Relaxed structures: Pm-3n Nb3Au(110) on C2/c SrAl4O7(001)

3 cells of Nb3Au(110) on 2 of SrAl4O7(001), with [1-11] along [010]; the film is strained by +2.1% and +0.0% in the plane and −1.1% along its normal. The learned potential PET-MAD placed the film on the substrate, for up to three pairs of terminations. DFT then relaxed up to 6 Å on each side of the interface, with the rest of the substrate held and the rest of the film rigid, and the same atoms of each slab alone.

The interface (56 Al, 24 Au, 72 Nb, 98 O and 14 Sr atoms), relaxed in r2SCAN+rVV10:
264
Lattice="-5.1318 7.4076 0 -10.6926 -7.4076 0 0 0 46.08" pbc="T T F"
O -10.312 3.321 6.843
O -2.399 3.321 6.843
O -10.161 -6.094 7.001
O -7.38 1.314 7.001
O -14.143 -1.372 7.358
O -6.231 -1.372 7.358
O -9.19 -0.675 7.436
O -1.278 -0.675 7.436
Al -15.4 -0.3 7.644
Al -7.488 -0.3 7.644
Sr -10.671 1.319 7.611
Sr -2.759 1.319 7.611
Al -9.097 -5.103 7.798
Al -6.316 2.304 7.798
Al -13.264 -2.75 7.859
Al -5.352 -2.75 7.859
O -9.17 -3.479 8.207
O -6.39 3.929 8.207
Al -9.922 -1.957 8.259
Al -7.141 5.45 8.259
O -11.653 -2.025 8.492
O -3.741 -2.025 8.492
O -13.058 1.572 8.844
O -5.146 1.572 8.844
O -5.875 -3.346 9.497
O -15.261 -0.106 9.539
O -7.349 -0.106 9.539
O -3.095 4.062 9.497
O -9.68 1.507 9.944
O -1.768 1.507 9.944
O -9.772 -1.424 10.095
Al -13.706 0.538 10.13
Al -5.794 0.539 10.13
O -6.992 5.983 10.095
Al -11.573 -1.785 10.259
Al -3.66 -1.785 10.259
Sr -8.083 -3.609 10.449
Al -8.849 0.094 10.443
Al -0.937 0.094 10.443
Sr -5.303 3.799 10.449
Al -10.187 3.017 10.611
Al -2.275 3.017 10.611
O -12.531 -0.51 10.849
O -4.619 -0.509 10.849
O -11.681 -3.277 11.217
O -8.9 4.131 11.217
O -8.967 -5.774 11.464
O -6.186 1.633 11.464
O -11.263 2.734 11.968
O -3.351 2.734 11.968
O -8.483 0.217 12.231
O -0.571 0.217 12.231
O -7.747 -2.526 12.616
O -4.966 4.882 12.616
Al -10.048 -6.008 12.809
Al -7.268 1.4 12.809
Al -11.4 -3.07 12.97
O -10.554 -1.552 13.047
O -2.642 -1.552 13.047
Sr -12.014 0.555 13.047
Sr -4.102 0.555 13.047
Al -8.62 4.337 12.97
Al -8.835 -1.294 13.125
Al -6.055 6.114 13.125
Al -6.561 -3.591 13.286
Al -3.78 3.816 13.286
O -10.629 -4.523 13.479
O -7.848 2.885 13.479
O -12.939 -2.869 13.864
O -5.026 -2.869 13.864
O -14.318 0.618 14.127
O -6.405 0.618 14.127
O -7.16 -4.534 14.627
O -4.38 2.873 14.627
O -8.539 -1.047 14.89
O -5.759 6.361 14.89
O -10.849 0.606 15.275
O -2.937 0.606 15.275
Al -14.917 -0.325 15.468
Al -7.005 -0.325 15.468
Al -12.642 -2.623 15.629
Al -4.73 -2.623 15.629
Sr -9.464 -4.471 15.706
O -10.924 -2.364 15.706
Sr -6.684 2.936 15.706
O -8.143 5.043 15.706
Al -10.078 -0.846 15.784
Al -2.165 -0.846 15.784
Al -11.43 2.091 15.944
Al -3.517 2.091 15.944
O -13.731 -1.391 16.138
O -5.819 -1.391 16.138
O -10.214 3.274 16.523
O -2.302 3.274 16.523
O -10.215 -6.651 16.786
O -7.434 0.757 16.786
O -12.523 1.861 17.286
O -4.611 1.861 17.286
O -9.743 -0.655 17.549
O -1.831 -0.655 17.549
O -9.007 -3.399 17.933
O -6.226 4.009 17.933
Al -8.528 0.527 18.127
Al -0.615 0.527 18.127
Al -12.66 -3.943 18.288
Al -9.88 3.464 18.288
O -11.814 -2.425 18.365
O -3.902 -2.425 18.365
Al -10.095 -2.166 18.443
Sr -13.274 -0.318 18.365
Sr -5.361 -0.318 18.365
Al -7.315 5.241 18.443
Al -7.82 -4.464 18.603
Al -5.04 2.943 18.603
O -11.889 -5.395 18.797
O -9.108 2.012 18.797
O -6.286 -3.742 19.182
O -3.506 3.665 19.182
O -7.651 -0.293 19.396
O -15.548 -0.25 19.424
O -5.629 1.993 19.921
O -8.386 -5.374 19.991
O -9.832 -1.936 20.225
O -6.999 5.5 20.212
O -4.113 -0.24 20.594
Al -8.276 -1.175 20.762
O -12.243 -0.291 20.803
Al -5.464 6.211 20.754
Al -5.984 -3.456 20.946
Sr -7.989 2.121 20.926
Al -3.205 3.867 20.947
O -9.422 4.282 21.015
Sr -10.709 -5.284 21.125
O -12.187 -3.247 21.072
Al -11.342 -1.726 21.191
Al -3.358 -1.676 21.19
Al -4.761 1.221 21.228
Al -12.643 1.321 21.343
O -4.274 5.135 21.403
O -7.085 -2.224 21.467
O -8.88 0.009 21.889
O -11.344 2.426 21.887
O -3.574 2.397 21.909
O -0.654 -0.09 22.084
O -5.997 0.893 22.42
O -13.757 1.286 22.717
O -7.327 3.354 22.892
O -10.999 -1.513 22.974
O -2.999 -1.377 22.968
Sr -14.242 -1.1 23.347
Al -9.733 -0.302 23.348
Al -1.692 -0.225 23.498
Sr -6.191 -1.271 23.625
Al -6.385 2.101 23.604
Al -3.22 2.637 23.714
Al -11.006 2.697 23.7
O -4.874 -3.312 23.76
O -13.111 -3.214 23.825
O -10.361 -4.155 23.883
Al -8.307 4.392 23.919
O -2.016 1.407 24.094
Al -8.843 -5.1 24.159
O -7.443 -4 24.24
Al -11.448 -2.751 24.244
O -10.196 1.176 24.188
O -4.853 2.53 24.399
O -8.548 -0.994 24.489
O -5.811 6.325 24.706
Nb -11.176 -5.153 25.718
Nb -8.371 -2.569 25.926
Nb -8.702 0.622 25.881
Nb -15.329 0.009 26.11
Nb -6.139 2.391 26.141
Nb -6.855 5.198 26.191
Au -10.954 -1.86 26.628
Au -8.306 -5.406 26.796
Au -8.895 3.223 26.849
Au -6.29 -0.5 26.88
Au -4.295 4.437 27.033
Au -2.124 0.598 27.09
Nb -6.422 -3.264 27.616
Nb -10.682 0.966 27.64
Nb -3.787 -1.511 27.738
Nb -13.368 -0.76 27.701
Nb -12.489 -3.958 27.754
Nb -4.571 1.607 27.864
Nb -9.557 -3.579 28.544
Nb -8.627 -1.146 28.464
Nb -10.431 -6.082 28.687
Nb -7.671 1.303 28.687
Nb -6.728 3.797 28.7
Nb -5.776 6.243 28.721
Nb -12.452 1.612 29.43
Nb -11.632 -1.472 29.478
Nb -9.888 3.486 29.492
Nb -5.438 -0.86 29.601
Nb -2.854 1.08 29.678
Nb -3.567 4.025 29.652
Au -7.331 -3 30.381
Au -9.887 0.689 30.438
Au -11.659 -4.219 30.502
Au -2.884 -1.771 30.465
Au -14.216 -0.542 30.456
Au -5.465 1.944 30.521
Nb -9.089 -5.146 31.369
Nb -9.906 -2.09 31.369
Nb -7.235 -0.208 31.369
Nb -1.067 0.379 31.369
Nb -8.052 2.849 31.369
Nb -5.381 4.73 31.369
Nb -12.987 -2.384 32.309
Nb -5.08 -2.384 32.277
Nb -12.066 0.086 32.277
Nb -4.148 0.085 32.309
Nb -11.134 2.554 32.309
Nb -3.227 2.555 32.277
Nb -10.832 -4.56 33.214
Nb -8.163 -2.677 33.215
Nb -15.149 -0.208 33.215
Nb -8.979 0.378 33.214
Nb -6.31 2.261 33.215
Nb -7.125 5.317 33.214
Au -8.215 -5.47 34.112
Au -10.78 -1.767 34.113
Au -6.361 -0.532 34.112
Au -1.941 0.702 34.113
Au -8.927 3.172 34.113
Au -4.507 4.407 34.112
Nb -12.553 -3.928 35.05
Nb -6.444 -3.309 35.052
Nb -3.714 -1.458 35.05
Nb -13.43 -0.84 35.052
Nb -10.7 1.011 35.05
Nb -4.591 1.629 35.052
Nb -10.423 -6.094 35.897
Nb -9.498 -3.623 35.946
Nb -8.569 -1.156 35.897
Nb -7.644 1.316 35.946
Nb -6.716 3.783 35.897
Nb -5.791 6.254 35.946
Nb -11.642 -1.478 36.844
Nb -5.5 -0.834 36.842
Nb -2.803 0.992 36.844
Nb -12.486 1.635 36.842
Nb -9.788 3.461 36.844
Nb -3.647 4.104 36.842
Au -11.662 -4.294 37.809
Au -7.331 -2.959 37.813
Au -2.823 -1.824 37.809
Au -14.316 -0.49 37.813
Au -9.808 0.645 37.809
Au -5.477 1.979 37.813
Nb -9.103 -5.116 38.504
Nb -9.895 -2.139 38.509
Nb -7.249 -0.177 38.504
Nb -1.056 0.33 38.509
Nb -8.041 2.799 38.509
Nb -5.396 4.761 38.504
Nb -12.993 -2.397 39.259
Nb -5.074 -2.388 39.27
Nb -12.06 0.081 39.27
Nb -4.154 0.072 39.259
Nb -11.14 2.542 39.259
Nb -3.221 2.551 39.27

The strained slab of Pm-3n Nb3Au(110) alone (24 Au and 72 Nb atoms), relaxed in r2SCAN+rVV10:
96
Lattice="-5.1318 7.4076 0 -10.6926 -7.4076 0 0 0 26.88" pbc="T T F"
Nb -10.595 -4.424 6.891
Nb -8.073 -2.444 6.9
Nb -15.056 0.106 6.91
Nb -8.743 0.471 6.92
Nb -6.165 2.612 6.884
Nb -6.925 5.362 6.883
Au -7.967 -5.258 7.547
Au -10.695 -1.589 7.55
Au -6.117 -0.298 7.545
Au -1.853 0.859 7.541
Au -8.839 3.315 7.547
Au -4.253 4.658 7.549
Nb -12.434 -3.764 8.433
Nb -6.222 -3.084 8.435
Nb -3.594 -1.291 8.435
Nb -13.203 -0.619 8.437
Nb -10.592 1.182 8.443
Nb -4.372 1.853 8.437
Nb -10.259 -5.899 9.309
Nb -9.325 -3.421 9.343
Nb -8.401 -0.941 9.307
Nb -7.479 1.514 9.349
Nb -6.548 3.979 9.316
Nb -5.628 6.453 9.343
Nb -11.531 -1.245 10.278
Nb -5.278 -0.665 10.273
Nb -2.692 1.226 10.273
Nb -12.262 1.804 10.279
Nb -9.679 3.7 10.272
Nb -3.419 4.272 10.272
Au -11.518 -4.054 11.164
Au -7.142 -2.79 11.166
Au -2.681 -1.585 11.165
Au -14.129 -0.326 11.163
Au -9.666 0.887 11.168
Au -5.287 2.144 11.167
Nb -8.921 -4.95 12.075
Nb -9.738 -1.893 12.075
Nb -7.067 -0.011 12.075
Nb -0.899 0.576 12.075
Nb -7.885 3.045 12.075
Nb -5.214 4.927 12.075
Nb -12.82 -2.187 13.015
Nb -4.913 -2.187 12.983
Nb -11.898 0.282 12.983
Nb -3.981 0.282 13.015
Nb -10.966 2.751 13.015
Nb -3.059 2.751 12.983
Nb -10.665 -4.364 13.92
Nb -7.996 -2.481 13.92
Nb -14.981 -0.011 13.92
Nb -8.811 0.575 13.92
Nb -6.142 2.458 13.92
Nb -6.957 5.513 13.92
Au -8.047 -5.274 14.818
Au -10.613 -1.57 14.819
Au -6.193 -0.335 14.818
Au -1.774 0.899 14.819
Au -8.759 3.368 14.819
Au -4.34 4.603 14.818
Nb -12.386 -3.731 15.756
Nb -6.277 -3.113 15.758
Nb -3.547 -1.262 15.756
Nb -13.262 -0.643 15.758
Nb -10.532 1.207 15.756
Nb -4.423 1.826 15.758
Nb -10.256 -5.898 16.603
Nb -8.402 -0.959 16.603
Nb -6.548 3.979 16.603
Nb -9.33 -3.426 16.652
Nb -7.477 1.512 16.652
Nb -5.623 6.451 16.652
Nb -11.474 -1.281 17.55
Nb -5.333 -0.638 17.548
Nb -2.635 1.188 17.55
Nb -12.318 1.831 17.548
Nb -9.62 3.657 17.55
Nb -3.479 4.3 17.548
Au -11.494 -4.097 18.515
Au -7.163 -2.763 18.519
Au -2.655 -1.628 18.515
Au -14.148 -0.294 18.519
Au -9.641 0.841 18.515
Au -5.309 2.176 18.519
Nb -8.935 -4.919 19.21
Nb -9.727 -1.943 19.215
Nb -7.082 0.019 19.21
Nb -0.888 0.527 19.215
Nb -7.873 2.996 19.215
Nb -5.228 4.958 19.21
Nb -12.826 -2.2 19.965
Nb -4.907 -2.191 19.976
Nb -11.892 0.278 19.976
Nb -3.987 0.269 19.965
Nb -10.972 2.738 19.965
Nb -3.053 2.747 19.976
